Relaxed structures from a DFT study of Zn on Ge's site in free-standing monolayer GeS (puckered)

They can include metastable forms and reference structures, such as a clean host or a free molecule. Learned potentials proposed many of the starting structures, and made any amorphous part.

A slab (Ge49S50Zn, charge -2), relaxed in r2SCAN+rVV10:
100
Lattice="17.6653 0 0 0 23.0312 0 0 0 19" pbc="T T F"
S 1.768 3.504 7.81
Ge 0.349 0.004 7.879
Ge 3.185 0.003 7.878
Ge 3.672 4.903 7.944
Ge 17.529 4.903 7.943
Ge 7.091 4.621 7.978
Ge 10.6 4.591 8.003
Ge 14.11 4.622 7.979
Ge 7.016 22.596 7.971
Ge 14.184 22.596 7.971
Ge 10.601 22.727 8.079
S 8.838 2.98 8.221
S 12.363 2.981 8.221
S 5.277 3.083 8.15
S 15.923 3.084 8.15
Ge 3.541 9.333 8.384
Ge 10.6 9.341 8.404
Ge 17.659 9.333 8.384
Ge 7.081 9.351 8.416
Ge 14.119 9.351 8.416
Ge 3.539 18.37 8.417
Ge 17.659 18.369 8.418
S 5.425 20.956 8.428
S 15.775 20.958 8.429
S 1.766 21.151 8.354
S 1.767 7.704 8.529
Ge 10.599 18.203 8.496
Ge 7.094 18.367 8.509
Ge 14.104 18.363 8.509
S 8.877 21.156 8.537
S 12.323 21.156 8.538
S 5.318 7.737 8.583
S 8.841 7.718 8.563
S 12.359 7.719 8.564
S 15.882 7.738 8.584
Ge -0.001 13.86 8.579
Ge 3.536 13.86 8.578
Ge 7.059 13.858 8.608
Ge 10.6 13.867 8.643
Ge 14.14 13.858 8.61
S 1.767 12.246 8.843
S 1.767 16.748 8.792
S 5.31 16.763 8.819
S 15.89 16.761 8.821
S 5.292 12.233 8.855
S 8.823 12.242 8.867
S 12.376 12.242 8.868
S 15.907 12.233 8.856
S 8.838 16.642 8.895
S 12.36 16.64 8.897
Zn 1.768 1.758 9.235
S 7.048 0.632 10.145
S 14.153 0.634 10.145
S 3.568 0.706 10.181
S 17.632 0.708 10.182
S 10.6 0.647 10.275
S 0 5.247 10.324
S 3.535 5.247 10.324
S 7.072 5.232 10.323
S 10.6 5.21 10.336
S 14.129 5.233 10.324
Ge 5.288 2.25 10.438
Ge 15.912 2.252 10.438
Ge 8.789 2.202 10.502
Ge 12.411 2.203 10.502
S 0.011 9.853 10.73
S 3.524 9.853 10.729
S 10.6 19.043 10.749
S 0.012 19.151 10.663
S 3.521 19.152 10.662
Ge 1.766 20.83 10.712
Ge 5.353 20.755 10.729
Ge 15.845 20.755 10.73
Ge 1.768 6.814 10.758
Ge 5.312 6.791 10.799
Ge 8.838 6.782 10.771
Ge 12.362 6.782 10.772
Ge 15.889 6.791 10.799
S 7.067 9.864 10.759
S 10.6 9.874 10.752
S 14.132 9.864 10.76
S 7.117 19.018 10.797
S 14.082 19.016 10.796
S 0.007 14.526 10.871
S 3.527 14.527 10.87
S 7.034 14.485 10.916
S 14.165 14.484 10.918
Ge 8.846 20.676 10.894
Ge 12.355 20.675 10.895
S 10.599 14.405 10.963
Ge 1.768 11.455 11.1
Ge 5.291 11.451 11.11
Ge 8.832 11.471 11.125
Ge 12.367 11.471 11.125
Ge 15.909 11.451 11.111
Ge 1.767 16.173 11.092
Ge 5.295 16.156 11.122
Ge 15.904 16.155 11.124
Ge 8.84 16.073 11.189
Ge 12.359 16.072 11.19

A slab (Ge49S50Zn), relaxed in HSE06:
100
Lattice="17.7165 0 0 0 23.2662 0 0 0 19" pbc="T T F"
S 1.772 3.194 8.108
Ge 7.11 4.595 8.104
Ge 10.63 4.596 8.115
Ge 14.15 4.595 8.103
Ge 3.634 4.713 8.053
Ge 17.626 4.713 8.053
Ge 3.547 9.276 8.25
Ge 10.63 9.296 8.249
Ge 17.714 9.276 8.25
Ge 3.608 23.122 8.211
Ge 7.1 23.134 8.171
Ge 10.63 23.135 8.17
Ge 14.16 23.133 8.17
Ge 17.653 23.122 8.211
Ge 7.084 9.291 8.26
Ge 14.176 9.291 8.26
Ge 0.001 13.906 8.34
Ge 3.542 13.906 8.341
Ge 7.084 13.905 8.34
Ge 10.63 13.906 8.341
Ge 14.177 13.905 8.34
Ge 0.003 18.527 8.324
Ge 3.541 18.527 8.325
Ge 7.089 18.514 8.318
Ge 10.63 18.509 8.309
Ge 14.171 18.514 8.318
S 5.323 3.003 8.367
S 8.87 2.98 8.409
S 12.39 2.98 8.409
S 15.937 3.003 8.367
S 1.772 7.654 8.493
S 5.318 7.672 8.525
S 8.859 7.68 8.501
S 12.401 7.68 8.501
S 15.942 7.672 8.524
S 5.34 21.514 8.549
S 8.863 21.535 8.528
S 12.397 21.535 8.527
S 15.92 21.513 8.548
S 1.772 12.297 8.627
S 5.312 12.296 8.628
S 8.856 12.298 8.627
S 12.404 12.298 8.627
S 15.948 12.296 8.627
S 5.311 16.922 8.648
S 8.858 16.909 8.644
S 12.402 16.909 8.644
S 15.949 16.922 8.648
S 1.772 21.578 8.57
S 1.772 16.925 8.652
Zn 1.772 1.899 9.948
S 7.104 0.686 10.422
S 10.63 0.659 10.434
S 14.156 0.685 10.421
S 0.005 5.253 10.393
S 3.539 5.253 10.393
S 7.095 5.287 10.413
S 10.63 5.296 10.418
S 14.166 5.287 10.412
S 3.622 0.696 10.488
S 17.638 0.695 10.488
S 0.004 9.929 10.564
S 3.539 9.929 10.564
S 7.087 9.939 10.575
S 10.63 9.942 10.567
S 14.173 9.939 10.575
S 0.001 14.603 10.642
S 3.542 14.603 10.642
S 7.084 14.602 10.642
S 10.63 14.597 10.643
S 14.176 14.602 10.641
S 0.001 19.283 10.607
S 3.543 19.283 10.608
S 7.096 19.267 10.601
S 10.63 19.276 10.589
S 14.164 19.267 10.601
Ge 5.351 2.334 10.68
Ge 8.872 2.279 10.711
Ge 12.389 2.278 10.71
Ge 15.909 2.334 10.679
Ge 1.772 6.855 10.755
Ge 5.309 6.856 10.789
Ge 8.859 6.89 10.768
Ge 12.402 6.89 10.768
Ge 15.951 6.856 10.788
Ge 8.862 20.892 10.847
Ge 12.398 20.892 10.847
Ge 1.772 11.531 10.906
Ge 5.309 11.532 10.907
Ge 8.859 11.541 10.909
Ge 12.402 11.541 10.909
Ge 15.951 11.532 10.906
Ge 1.772 16.21 10.947
Ge 5.313 16.211 10.945
Ge 8.859 16.206 10.943
Ge 12.402 16.206 10.943
Ge 15.947 16.211 10.944
Ge 1.772 20.901 10.878
Ge 5.328 20.881 10.869
Ge 15.932 20.881 10.868

A slab (Ge49S50Zn, charge -1, net moment 1 μB), relaxed in HSE06:
100
Lattice="17.7165 0 0 0 23.2662 0 0 0 19" pbc="T T F"
S 1.772 3.36 7.989
Ge 3.662 4.817 8.029
Ge 17.599 4.817 8.029
Ge 7.1 4.593 8.067
Ge 10.63 4.58 8.078
Ge 14.16 4.594 8.067
Ge 7.048 22.97 8.11
Ge 10.63 23.019 8.142
Ge 14.212 22.971 8.11
Ge 0.157 23.124 8.143
Ge 3.387 23.125 8.144
S 5.296 3.036 8.31
S 8.863 2.973 8.348
S 12.397 2.973 8.348
S 15.964 3.036 8.31
Ge 3.549 9.333 8.304
Ge 7.094 9.344 8.315
Ge 10.63 9.334 8.299
Ge 14.166 9.344 8.315
Ge 17.711 9.333 8.304
Ge 0.002 13.94 8.433
Ge 3.542 13.94 8.432
Ge 7.082 13.934 8.429
Ge 10.63 13.935 8.43
Ge 14.178 13.934 8.429
Ge 0 18.538 8.409
Ge 3.544 18.539 8.409
Ge 7.093 18.514 8.404
Ge 10.63 18.455 8.377
Ge 14.168 18.513 8.404
S 1.772 7.71 8.514
S 8.86 7.719 8.522
S 12.4 7.719 8.522
S 5.345 21.373 8.521
S 8.869 21.436 8.543
S 12.391 21.436 8.543
S 15.915 21.374 8.521
S 5.325 7.733 8.551
S 15.935 7.733 8.551
S 1.772 21.393 8.571
S 1.772 12.325 8.704
S 5.309 12.32 8.7
S 8.854 12.32 8.691
S 12.406 12.32 8.691
S 15.951 12.319 8.7
S 1.772 16.917 8.721
S 5.315 16.911 8.721
S 8.858 16.864 8.716
S 12.402 16.864 8.716
S 15.945 16.911 8.721
Zn 1.772 1.805 9.619
S 7.085 0.644 10.327
S 14.175 0.644 10.327
S 10.63 0.628 10.374
S 3.595 0.677 10.406
S 17.665 0.677 10.406
S -0.001 5.296 10.383
S 3.545 5.296 10.384
S 7.092 5.283 10.383
S 10.63 5.277 10.385
S 14.168 5.283 10.383
Ge 8.849 2.223 10.635
Ge 12.412 2.224 10.635
Ge 5.327 2.274 10.608
Ge 15.934 2.275 10.608
S 0.004 9.95 10.626
S 3.54 9.95 10.626
S 7.092 9.96 10.635
S 10.63 9.959 10.621
S 14.168 9.96 10.635
S 0 14.618 10.729
S 3.543 14.618 10.729
S 7.082 14.597 10.731
S 10.63 14.573 10.736
S 14.179 14.596 10.731
S 7.117 19.206 10.689
S 10.63 19.223 10.651
S 14.143 19.206 10.689
S 3.558 19.254 10.689
S 17.703 19.254 10.689
Ge 1.772 6.881 10.766
Ge 5.326 6.864 10.797
Ge 8.861 6.862 10.764
Ge 12.399 6.862 10.764
Ge 15.934 6.864 10.797
Ge 5.356 20.887 10.827
Ge 15.904 20.888 10.827
Ge 8.867 20.848 10.871
Ge 12.394 20.848 10.871
Ge 1.772 20.872 10.899
Ge 1.772 11.551 10.972
Ge 5.313 11.552 10.969
Ge 8.865 11.564 10.966
Ge 12.396 11.564 10.966
Ge 15.947 11.551 10.969
Ge 1.772 16.239 11.008
Ge 5.322 16.23 11.011
Ge 8.863 16.205 11.009
Ge 12.397 16.204 11.009
Ge 15.939 16.23 11.011

A slab (Ge49S50Zn, charge -1, net moment 1 μB), relaxed in HSE06:
100
Lattice="17.7165 0 0 0 23.2662 0 0 0 19" pbc="T T F"
S 1.772 3.389 7.956
Ge 7.102 4.617 8.049
Ge 14.159 4.617 8.049
Ge 3.663 4.843 8.012
Ge 17.597 4.842 8.012
Ge 10.63 4.604 8.063
Ge 7.051 22.974 8.079
Ge 10.63 23.026 8.113
Ge 14.209 22.974 8.079
Ge 0.15 23.13 8.113
Ge 3.394 23.13 8.113
S 8.864 2.995 8.321
S 12.396 2.995 8.321
S 5.297 3.058 8.279
S 15.963 3.058 8.279
Ge 3.549 9.358 8.328
Ge 7.096 9.371 8.343
Ge 10.63 9.361 8.329
Ge 14.165 9.371 8.343
Ge 17.711 9.359 8.328
Ge 0 18.543 8.413
Ge 3.544 18.543 8.412
Ge 7.096 18.517 8.412
Ge 10.63 18.456 8.388
Ge 14.165 18.517 8.413
S 1.772 7.733 8.524
S 8.861 7.745 8.538
S 12.399 7.745 8.538
Ge 0.001 13.957 8.473
Ge 3.542 13.957 8.473
Ge 7.082 13.951 8.473
Ge 10.63 13.952 8.478
Ge 14.178 13.951 8.474
S 1.772 21.407 8.548
S 5.349 21.378 8.495
S 8.87 21.443 8.521
S 12.39 21.443 8.521
S 15.911 21.378 8.495
S 5.326 7.758 8.561
S 15.934 7.758 8.561
S 1.772 12.343 8.746
S 5.31 12.337 8.744
S 8.854 12.338 8.74
S 12.406 12.338 8.74
S 15.95 12.337 8.744
S 1.772 16.925 8.742
S 5.316 16.92 8.743
S 8.859 16.87 8.745
S 12.402 16.87 8.745
S 15.944 16.92 8.743
Zn 1.772 1.804 9.557
S 10.63 0.642 10.341
S 7.086 0.657 10.292
S 14.174 0.657 10.292
S 3.596 0.691 10.37
S 17.664 0.691 10.37
S 3.546 5.302 10.371
S 7.091 5.291 10.37
S 10.63 5.285 10.375
S 14.169 5.291 10.37
S 17.714 5.302 10.37
Ge 8.849 2.236 10.605
Ge 12.411 2.236 10.605
Ge 5.327 2.288 10.575
Ge 15.933 2.287 10.574
S 0.004 9.957 10.655
S 3.539 9.957 10.655
S 7.091 9.969 10.668
S 10.63 9.969 10.656
S 14.169 9.969 10.668
S 7.116 19.235 10.688
S 14.145 19.236 10.689
S 3.557 19.284 10.684
S 10.63 19.25 10.653
S 17.704 19.284 10.684
Ge 1.772 6.882 10.767
Ge 5.325 6.867 10.798
Ge 8.861 6.865 10.771
Ge 12.4 6.865 10.771
Ge 15.935 6.867 10.798
S 0.001 14.641 10.768
S 3.543 14.641 10.767
S 7.08 14.62 10.774
S 10.63 14.595 10.783
S 14.18 14.62 10.774
Ge 5.355 20.918 10.807
Ge 15.905 20.918 10.807
Ge 1.772 20.904 10.88
Ge 8.866 20.878 10.856
Ge 12.394 20.878 10.856
Ge 1.772 11.557 11.01
Ge 5.311 11.558 11.01
Ge 8.863 11.571 11.01
Ge 12.397 11.571 11.01
Ge 15.949 11.558 11.01
Ge 8.862 16.228 11.044
Ge 12.398 16.228 11.044
Ge 1.772 16.265 11.034
Ge 5.319 16.256 11.039
Ge 15.941 16.256 11.039

A slab (Ge49S50Zn, charge -2), relaxed in HSE06:
100
Lattice="17.7165 0 0 0 23.2662 0 0 0 19" pbc="T T F"
S 1.772 3.573 7.799
Ge 0.364 23.24 7.817
Ge 3.179 23.241 7.816
Ge 3.683 4.97 7.94
Ge 17.578 4.97 7.939
Ge 7.051 22.743 7.909
Ge 14.209 22.743 7.91
Ge 7.115 4.686 7.962
Ge 10.631 4.653 7.983
Ge 14.147 4.687 7.961
Ge 10.63 22.887 8.033
S 5.293 3.157 8.124
S 15.968 3.157 8.124
S 8.864 3.045 8.185
S 12.397 3.045 8.184
S 1.772 21.354 8.317
Ge 3.552 9.443 8.409
Ge 17.709 9.443 8.409
Ge 7.101 9.46 8.439
Ge 10.63 9.453 8.43
Ge 14.159 9.46 8.439
Ge 3.55 18.547 8.42
Ge 17.709 18.547 8.42
S 5.462 21.109 8.386
S 15.799 21.11 8.387
Ge 10.63 18.351 8.508
Ge 7.123 18.532 8.515
Ge 14.136 18.531 8.516
S 8.912 21.323 8.526
S 12.349 21.324 8.527
S 1.772 7.815 8.551
S 5.333 7.845 8.598
S 8.866 7.83 8.584
S 12.394 7.83 8.584
S 15.928 7.844 8.598
Ge -0.001 14.003 8.602
Ge 3.544 14.003 8.602
Ge 7.078 14.002 8.636
Ge 14.182 14.002 8.635
Ge 10.63 14.014 8.675
S 1.771 16.923 8.798
S 5.324 16.936 8.824
S 15.936 16.936 8.824
S 1.772 12.387 8.867
S 5.305 12.374 8.879
S 8.847 12.385 8.891
S 12.413 12.385 8.891
S 15.955 12.374 8.879
S 8.865 16.789 8.909
S 12.395 16.789 8.909
Zn 1.772 1.781 9.196
S 7.07 0.624 10.05
S 14.191 0.625 10.051
S 3.585 0.701 10.11
S 17.676 0.701 10.11
S 10.63 0.645 10.197
S 3.55 5.33 10.319
S 7.094 5.301 10.306
S 10.631 5.278 10.316
S 14.167 5.301 10.306
S 17.711 5.329 10.318
Ge 5.311 2.238 10.381
Ge 8.81 2.191 10.44
Ge 12.451 2.192 10.439
Ge 15.95 2.239 10.381
S 0.01 9.976 10.75
S 3.534 9.976 10.75
S 0.014 19.359 10.652
S 3.53 19.359 10.652
Ge 5.381 20.948 10.689
Ge 15.879 20.948 10.69
Ge 1.772 21.043 10.676
Ge 8.865 6.843 10.771
Ge 12.396 6.843 10.771
Ge 1.772 6.888 10.763
Ge 5.334 6.863 10.796
Ge 15.927 6.863 10.796
S 7.085 9.99 10.777
S 10.63 10.003 10.771
S 14.175 9.99 10.777
S 7.14 19.202 10.796
S 10.63 19.214 10.752
S 14.12 19.201 10.796
S 7.048 14.647 10.937
S 14.212 14.646 10.936
S 0.008 14.695 10.885
S 3.535 14.695 10.885
Ge 8.877 20.852 10.884
Ge 12.383 20.852 10.885
S 10.63 14.559 10.992
Ge 1.772 11.578 11.117
Ge 5.304 11.576 11.127
Ge 8.856 11.597 11.141
Ge 12.405 11.597 11.141
Ge 15.956 11.576 11.127
Ge 1.772 16.345 11.094
Ge 5.308 16.324 11.125
Ge 15.952 16.324 11.125
Ge 8.865 16.228 11.201
Ge 12.395 16.228 11.201

A slab (Ge49S50Zn), relaxed in rev-vdW-DF2:
100
Lattice="18.3517 0 0 0 21.881 0 0 0 19" pbc="T T F"
S 1.835 2.893 8.076
Ge 3.728 4.46 8.088
Ge 18.294 4.461 8.087
Ge 7.358 4.384 8.166
Ge 11.011 4.389 8.187
Ge 14.664 4.385 8.163
Ge 3.675 8.784 8.248
Ge 18.347 8.784 8.247
Ge 3.73 21.848 8.233
Ge 18.296 21.848 8.23
Ge 7.355 21.865 8.22
Ge 11.012 21.86 8.222
Ge 14.669 21.864 8.219
Ge 7.337 8.795 8.277
Ge 11.01 8.8 8.266
Ge 14.684 8.796 8.276
Ge 0 13.149 8.313
Ge 3.67 13.149 8.313
Ge 7.34 13.145 8.321
Ge 11.011 13.145 8.332
Ge 14.682 13.146 8.32
Ge 0.001 17.505 8.298
Ge 3.671 17.505 8.299
Ge 7.345 17.496 8.306
Ge 11.011 17.496 8.304
Ge 14.677 17.496 8.305
S 9.185 2.743 8.424
S 12.836 2.743 8.422
S 5.517 2.753 8.366
S 16.504 2.753 8.364
S 1.835 7.137 8.433
S 5.506 7.147 8.482
S 16.515 7.148 8.48
S 9.175 7.156 8.467
S 12.845 7.157 8.466
S 1.835 11.51 8.539
S 5.505 11.509 8.546
S 16.517 11.509 8.545
S 5.524 20.207 8.5
S 9.18 20.223 8.493
S 12.844 20.222 8.493
S 16.5 20.207 8.499
S 1.836 20.25 8.488
S 9.174 11.504 8.555
S 12.848 11.504 8.555
S 1.836 15.869 8.554
S 5.506 15.866 8.556
S 9.178 15.858 8.564
S 12.844 15.858 8.564
S 16.517 15.867 8.555
Zn 1.839 1.816 10.072
S 0.029 4.859 10.476
S 3.64 4.858 10.478
S 7.34 4.919 10.531
S 11.011 4.935 10.547
S 14.681 4.92 10.529
S 3.714 0.612 10.599
S 7.342 0.588 10.555
S 11.012 0.564 10.567
S 14.682 0.588 10.554
S 18.312 0.613 10.596
S 0.006 9.288 10.617
S 3.664 9.288 10.618
S 7.334 9.29 10.647
S 11.011 9.292 10.64
S 14.688 9.29 10.646
Ge 5.517 2.269 10.743
Ge 16.509 2.269 10.741
S 0.002 13.685 10.675
S 3.668 13.685 10.675
S 7.337 13.682 10.684
S 11.011 13.676 10.694
S 14.685 13.682 10.682
S 0.004 18.079 10.65
S 3.668 18.08 10.651
S 7.345 18.069 10.659
S 11.011 18.08 10.655
S 14.678 18.069 10.658
Ge 9.181 2.21 10.789
Ge 12.845 2.21 10.788
Ge 1.834 6.509 10.768
Ge 5.474 6.509 10.819
Ge 16.546 6.51 10.817
Ge 9.17 6.564 10.81
Ge 12.852 6.565 10.809
Ge 1.835 10.924 10.888
Ge 5.494 10.924 10.896
Ge 9.172 10.926 10.906
Ge 12.85 10.926 10.906
Ge 16.528 10.924 10.895
Ge 1.835 15.325 10.914
Ge 5.502 15.323 10.916
Ge 9.175 15.318 10.924
Ge 12.848 15.318 10.924
Ge 16.52 15.323 10.915
Ge 1.836 19.731 10.855
Ge 5.515 19.707 10.873
Ge 9.178 19.724 10.863
Ge 12.846 19.723 10.863
Ge 16.509 19.707 10.871

A slab (Ge49S50Zn, charge -1, net moment 1 μB), relaxed in rev-vdW-DF2:
100
Lattice="18.3517 0 0 0 21.881 0 0 0 19" pbc="T T F"
S 1.834 2.897 8.065
Ge 7.365 4.381 8.144
Ge 14.658 4.382 8.146
Ge 3.732 4.462 8.075
Ge 18.288 4.463 8.077
Ge 11.012 4.384 8.167
Ge 3.678 8.782 8.24
Ge 11.011 8.794 8.25
Ge 18.345 8.783 8.24
Ge 3.734 21.833 8.22
Ge 11.011 21.849 8.201
Ge 18.292 21.836 8.221
Ge 7.359 21.852 8.202
Ge 14.664 21.851 8.203
Ge 7.341 8.791 8.264
Ge 14.681 8.793 8.264
Ge -0.001 13.139 8.304
Ge 3.671 13.139 8.304
Ge 7.343 13.136 8.309
Ge 11.011 13.134 8.313
Ge 14.679 13.136 8.309
Ge -0.001 17.489 8.288
Ge 3.672 17.489 8.288
Ge 7.349 17.481 8.289
Ge 11.011 17.48 8.283
Ge 14.673 17.481 8.289
S 9.188 2.742 8.416
S 12.836 2.742 8.416
S 5.52 2.758 8.357
S 16.502 2.757 8.359
S 1.835 7.139 8.435
S 5.508 7.149 8.483
S 9.177 7.155 8.469
S 12.845 7.156 8.468
S 16.514 7.15 8.483
S 1.835 11.506 8.546
S 1.836 20.244 8.484
S 5.528 20.201 8.497
S 9.18 20.218 8.491
S 12.842 20.217 8.491
S 16.496 20.201 8.496
S 5.506 11.506 8.552
S 9.175 11.501 8.56
S 12.847 11.501 8.56
S 16.516 11.506 8.552
S 9.179 15.849 8.564
S 12.843 15.849 8.564
S 1.836 15.86 8.556
S 5.506 15.859 8.558
S 16.516 15.859 8.558
Zn 1.834 1.807 10.054
S 7.343 0.587 10.542
S 14.679 0.586 10.543
S 0.028 4.856 10.468
S 3.642 4.854 10.466
S 7.342 4.917 10.517
S 11.011 4.931 10.535
S 14.679 4.918 10.518
S 3.715 0.611 10.584
S 11.012 0.563 10.552
S 18.306 0.611 10.587
S 0.006 9.285 10.615
S 3.665 9.285 10.615
S 7.336 9.286 10.641
S 11.011 9.291 10.632
S 14.686 9.286 10.641
S 0.002 18.076 10.644
S 3.668 18.076 10.644
S 7.347 18.065 10.648
S 11.011 18.076 10.642
S 14.675 18.064 10.648
Ge 5.523 2.265 10.737
Ge 16.499 2.265 10.739
S 0.001 13.681 10.672
S 3.669 13.681 10.673
S 7.339 13.678 10.679
S 11.011 13.675 10.685
S 14.683 13.678 10.678
Ge 9.183 2.204 10.789
Ge 12.841 2.204 10.789
Ge 1.835 6.501 10.771
Ge 5.477 6.499 10.822
Ge 16.545 6.502 10.823
Ge 9.171 6.554 10.817
Ge 12.85 6.556 10.817
Ge 1.835 10.915 10.9
Ge 5.498 10.914 10.907
Ge 9.174 10.917 10.918
Ge 12.848 10.918 10.918
Ge 16.524 10.915 10.907
Ge 1.835 15.315 10.923
Ge 5.505 15.312 10.926
Ge 9.176 15.308 10.935
Ge 12.846 15.308 10.934
Ge 16.517 15.312 10.926
Ge 1.836 19.721 10.855
Ge 5.518 19.696 10.877
Ge 9.179 19.712 10.87
Ge 12.842 19.712 10.87
Ge 16.504 19.696 10.876

A slab (Ge49S50Zn, charge -2), relaxed in rev-vdW-DF2:
100
Lattice="18.3517 0 0 0 21.881 0 0 0 19" pbc="T T F"
S 1.836 3.31 7.797
Ge 0.405 21.812 7.825
Ge 3.264 21.811 7.823
Ge 3.789 4.711 8.002
Ge 18.235 4.712 8.001
Ge 7.315 21.536 8.014
Ge 14.707 21.536 8.014
S 5.486 2.854 8.136
S 16.537 2.856 8.135
Ge 7.352 4.427 8.052
Ge 11.012 4.404 8.094
Ge 14.672 4.428 8.053
Ge 11.012 21.674 8.123
S 9.179 2.764 8.231
S 12.844 2.765 8.231
S 1.834 19.872 8.286
Ge 3.689 8.919 8.425
Ge 18.334 8.919 8.425
Ge 3.69 17.447 8.392
Ge 18.33 17.447 8.393
S 5.661 19.826 8.368
S 16.361 19.828 8.369
S 1.836 7.265 8.484
Ge 7.372 8.932 8.484
Ge 11.011 8.907 8.48
Ge 14.651 8.933 8.484
Ge 11.011 17.286 8.502
Ge 7.34 17.509 8.499
Ge 14.681 17.505 8.499
S 9.23 20.042 8.488
S 12.793 20.042 8.489
S 5.537 7.298 8.563
S 9.189 7.258 8.567
S 12.834 7.258 8.568
S 16.486 7.299 8.564
Ge 3.678 13.197 8.59
Ge 7.348 13.194 8.641
Ge 14.674 13.194 8.642
Ge 18.344 13.197 8.591
Ge 11.011 13.231 8.705
S 1.835 15.801 8.699
S 5.538 15.82 8.75
S 5.502 11.538 8.813
S 16.52 11.538 8.814
S 1.835 11.558 8.788
S 9.171 11.552 8.849
S 12.85 11.552 8.85
S 16.484 15.818 8.752
S 9.19 15.704 8.855
S 12.831 15.702 8.857
Zn 1.836 1.632 9.333
S 3.682 0.535 10.182
S 18.34 0.537 10.184
S 7.308 0.526 10.276
S 14.715 0.527 10.276
S 11.012 0.56 10.402
S 0.008 4.908 10.41
S 3.663 4.908 10.411
S 7.332 4.881 10.444
S 14.69 4.881 10.445
Ge 5.438 2.149 10.457
Ge 16.585 2.151 10.457
S 11.011 4.855 10.476
Ge 9.122 2.147 10.566
Ge 12.901 2.148 10.566
S 0.002 18.094 10.708
S 3.667 18.094 10.707
Ge 1.834 19.774 10.695
Ge 5.535 19.755 10.718
Ge 16.486 19.755 10.719
Ge 1.836 6.516 10.779
Ge 5.5 6.488 10.843
Ge 9.171 6.469 10.839
Ge 12.851 6.47 10.839
Ge 16.523 6.488 10.843
S 0.015 9.279 10.818
S 3.656 9.278 10.818
S 11.011 18.04 10.814
S 7.339 9.288 10.873
S 11.011 9.293 10.874
S 14.684 9.288 10.873
S 0.006 13.728 10.939
S 3.665 13.729 10.938
S 7.394 18.021 10.853
S 14.628 18.02 10.853
Ge 9.191 19.692 10.895
Ge 12.832 19.691 10.896
S 7.303 13.677 11.008
S 14.718 13.676 11.011
Ge 1.836 10.917 11.113
Ge 5.499 10.912 11.134
Ge 16.523 10.912 11.135
S 11.011 13.597 11.085
Ge 1.835 15.405 11.065
Ge 5.507 15.382 11.114
Ge 16.515 15.38 11.116
Ge 9.183 10.937 11.169
Ge 12.839 10.937 11.169
Ge 9.174 15.303 11.201
Ge 12.848 15.302 11.203
